Relaxed structures from a DFT study of SiH3CH2CHCH2 adsorbed on Ni/Si-terminated NiSi(010) (axes b < a < c)

They can include metastable forms and reference structures, such as a clean host or a free molecule. Learned potentials proposed many of the starting structures, and made any amorphous part.

A slab (C3H8Ni40Si41), relaxed in rev-vdW-DF2 with the first 32 atoms held:
92
Lattice="11.2008 0 0 -5.6004 10.3126 0 0 0 22.5" pbc="T T F"
Ni 1.742 0.04 6
Ni 7.342 0.04 6
Si -0.473 0.931 6
Si 5.128 0.931 6
Ni 1.058 2.618 6
Ni 6.659 2.618 6
Si 3.273 3.509 6
Si 8.873 3.509 6
Ni 1.742 5.196 6
Ni 7.343 5.196 6
Si -0.473 6.087 6
Si 5.128 6.087 6
Ni 1.058 7.774 6
Ni 6.659 7.774 6
Si -2.328 8.666 6
Si 3.273 8.666 6
Si 2.328 1.647 7.682
Si 7.928 1.647 7.682
Ni -1.058 2.538 7.682
Ni 4.542 2.538 7.682
Si 0.473 4.225 7.682
Si 6.073 4.225 7.682
Ni -1.742 5.117 7.682
Ni 3.858 5.117 7.682
Si -3.273 6.803 7.682
Si 2.328 6.803 7.682
Ni -1.058 7.695 7.682
Ni 4.542 7.695 7.682
Si 0.473 9.382 7.682
Si 6.073 9.382 7.682
Ni -1.742 10.273 7.682
Ni 3.858 10.273 7.682
Ni 1.728 0.049 9.335
Ni 7.37 0.044 9.344
Si 5.184 0.927 9.31
Ni 1.03 2.622 9.329
Si 3.241 3.544 9.328
Si 8.853 3.494 9.348
Si -0.447 6.112 9.334
Si -2.343 8.661 9.326
Si -0.497 0.921 9.371
Ni 6.667 2.63 9.379
Ni 1.738 5.231 9.398
Ni 7.329 5.196 9.393
Si 5.126 6.094 9.355
Ni 1.081 7.802 9.365
Ni 6.655 7.783 9.355
Si 3.283 8.674 9.361
Ni 4.519 2.54 10.932
Ni -1.733 10.286 10.901
Si 2.332 1.647 10.985
Si 0.433 4.164 11.01
Ni -1.744 5.104 10.976
Si -3.213 6.824 11
Ni -1.035 7.708 11.012
Ni 4.546 7.702 11.029
Si 6.072 9.391 11.039
Si 7.887 1.556 11.101
Ni -1.107 2.512 11.051
Si 6.008 4.237 11.063
Ni 3.872 5.156 11.058
Si 2.331 6.875 11.12
Si 0.485 9.394 11.053
Ni 3.869 10.261 11.126
Ni 1.719 5.192 12.493
Ni 7.321 5.274 12.512
Ni 6.767 7.849 12.515
Ni 1.8 0.087 12.552
Si 5.043 0.926 12.621
Ni 1.093 2.637 12.568
Ni 6.582 2.622 12.556
Si 3.21 3.469 12.597
Si 8.713 3.506 12.607
Si -0.379 6.03 12.566
Si -0.345 0.926 12.688
Si 5.194 6.186 12.748
Si 3.256 8.649 12.707
Si -2.314 8.697 12.654
Ni 7.207 0.014 12.812
Ni 0.988 7.843 12.773
H 7.597 0.378 14.302
H 0.599 7.693 14.325
C 4.266 6.582 14.403
C 3.942 8.091 14.438
H 3.337 5.989 14.467
H 4.894 8.647 14.546
Si 1.351 9.138 14.759
H 4.898 6.3 15.264
C 2.951 8.499 15.558
H 0.321 9.588 15.744
H 2.732 7.648 16.222
H 3.376 9.3 16.184

A slab (C3H8Ni40Si41), relaxed in rev-vdW-DF2 with the first 32 atoms held:
92
Lattice="11.2008 0 0 -5.6004 10.3126 0 0 0 22.5" pbc="T T F"
Ni 1.742 0.04 6
Ni 7.342 0.04 6
Si -0.473 0.931 6
Si 5.128 0.931 6
Ni 1.058 2.618 6
Ni 6.659 2.618 6
Si 3.273 3.509 6
Si 8.873 3.509 6
Ni 1.742 5.196 6
Ni 7.343 5.196 6
Si -0.473 6.087 6
Si 5.128 6.087 6
Ni 1.058 7.774 6
Ni 6.659 7.774 6
Si -2.328 8.666 6
Si 3.273 8.666 6
Si 2.328 1.647 7.682
Si 7.928 1.647 7.682
Ni -1.058 2.538 7.682
Ni 4.542 2.538 7.682
Si 0.473 4.225 7.682
Si 6.073 4.225 7.682
Ni -1.742 5.117 7.682
Ni 3.858 5.117 7.682
Si -3.273 6.803 7.682
Si 2.328 6.803 7.682
Ni -1.058 7.695 7.682
Ni 4.542 7.695 7.682
Si 0.473 9.382 7.682
Si 6.073 9.382 7.682
Ni -1.742 10.273 7.682
Ni 3.858 10.273 7.682
Ni 7.364 0.05 9.338
Si 5.144 0.968 9.323
Si 3.267 3.532 9.349
Si -0.416 6.036 9.306
Si -2.403 8.686 9.284
Ni 1.717 0.059 9.358
Si -0.476 0.921 9.369
Ni 1.044 2.62 9.373
Ni 6.669 2.646 9.354
Si 8.885 3.494 9.371
Ni 1.757 5.206 9.378
Ni 7.344 5.212 9.37
Si 5.121 6.114 9.367
Ni 1.098 7.773 9.367
Ni 6.633 7.799 9.365
Si 3.29 8.665 9.358
Ni -1.055 7.667 10.777
Si 0.402 9.406 10.929
Ni -1.751 10.29 10.94
Si 2.334 1.639 11.034
Si 7.96 1.63 11.028
Ni 4.515 2.579 11.006
Si 0.433 4.187 11.047
Si 6.08 4.225 11.039
Ni -1.732 5.114 10.984
Ni -1.073 2.478 11.118
Ni 3.885 5.157 11.072
Si 2.329 6.824 11.116
Si -3.248 6.858 11.056
Ni 4.519 7.722 11.11
Si 6.119 9.339 11.131
Ni 3.881 10.241 11.055
Ni 7.192 0.109 12.482
Ni 6.654 2.638 12.543
Ni 0.892 7.865 12.501
Si 5.104 0.951 12.636
Ni 1.045 2.593 12.571
Si 3.151 3.51 12.637
Ni 1.673 5.229 12.569
Ni 7.414 5.236 12.551
Si -0.482 6.074 12.649
Si 5.358 6.135 12.578
Si -2.064 8.593 12.602
Ni 1.888 0.015 12.685
Si 8.798 3.473 12.689
Si 3.071 8.741 12.702
Si -0.385 0.785 12.759
Ni 6.899 7.844 12.859
H 2.396 0.474 14.108
C 3.799 9.065 14.437
C 10.141 0.112 14.488
H 6.551 7.881 14.462
H 4.473 8.244 14.725
Si -4.056 9.402 14.737
H 9.413 0.893 14.781
H 2.966 9.062 15.161
C 0.089 0.031 15.508
H -3.012 9.048 15.743
H 0.476 1.034 15.759
H 5.344 9.875 16.445

A slab (C3H8Ni40Si41), relaxed in rev-vdW-DF2 with the first 32 atoms held:
92
Lattice="11.2008 0 0 -5.6004 10.3126 0 0 0 22.5" pbc="T T F"
Ni 1.742 0.04 6
Ni 7.342 0.04 6
Si -0.473 0.931 6
Si 5.128 0.931 6
Ni 1.058 2.618 6
Ni 6.659 2.618 6
Si 3.273 3.509 6
Si 8.873 3.509 6
Ni 1.742 5.196 6
Ni 7.343 5.196 6
Si -0.473 6.087 6
Si 5.128 6.087 6
Ni 1.058 7.774 6
Ni 6.659 7.774 6
Si -2.328 8.666 6
Si 3.273 8.666 6
Si 2.328 1.647 7.682
Si 7.928 1.647 7.682
Ni -1.058 2.538 7.682
Ni 4.542 2.538 7.682
Si 0.473 4.225 7.682
Si 6.073 4.225 7.682
Ni -1.742 5.117 7.682
Ni 3.858 5.117 7.682
Si -3.273 6.803 7.682
Si 2.328 6.803 7.682
Ni -1.058 7.695 7.682
Ni 4.542 7.695 7.682
Si 0.473 9.382 7.682
Si 6.073 9.382 7.682
Ni -1.742 10.273 7.682
Ni 3.858 10.273 7.682
Ni 1.762 0.047 9.342
Ni 7.329 0.062 9.348
Si -0.476 0.958 9.341
Si 3.231 3.525 9.319
Si 5.187 6.068 9.302
Ni 1.034 7.795 9.337
Si 3.216 8.7 9.296
Si 5.132 0.897 9.372
Ni 1.046 2.639 9.364
Ni 6.655 2.614 9.372
Si 8.865 3.512 9.361
Ni 1.714 5.216 9.396
Ni 7.366 5.205 9.367
Si -0.485 6.101 9.365
Ni 6.707 7.787 9.37
Si -2.302 8.664 9.366
Ni 4.566 7.709 10.809
Si 2.353 1.616 11.015
Ni -1.105 2.536 11.044
Ni 4.52 2.548 10.953
Si 6.034 4.231 11.01
Ni 3.873 5.134 10.97
Si 2.39 6.86 10.985
Si 6.045 9.429 10.97
Ni 3.85 10.292 11.013
Si 7.878 1.572 11.098
Si 0.407 4.233 11.073
Ni -1.73 5.143 11.073
Si -3.234 6.832 11.09
Ni -1.046 7.686 11.092
Si 0.518 9.335 11.106
Ni -1.719 10.224 11.088
Ni 1.717 0.063 12.544
Ni 1.072 2.632 12.532
Ni 1.754 5.261 12.48
Ni 7.255 5.255 12.549
Ni 6.563 7.861 12.484
Si 5.142 0.972 12.607
Ni 6.597 2.655 12.56
Si 3.181 3.509 12.598
Si 8.699 3.517 12.586
Si 5.125 6.125 12.63
Si 3.447 8.625 12.611
Si -0.398 0.904 12.668
Ni 1.281 7.778 12.719
Si -0.38 6.189 12.787
Si -2.426 8.627 12.785
Ni 1.68 10.301 12.825
H 1.188 7.329 14.197
H 7.28 0.222 14.436
C -1.327 6.535 14.441
H -2.218 5.887 14.486
C -1.77 8.022 14.516
Si 1.027 8.988 14.662
H -2.71 8.05 15.101
C -0.787 8.972 15.243
H -1.196 9.997 15.249
H -0.688 6.267 15.302
H 1.902 8.726 15.848
H -0.737 8.66 16.304
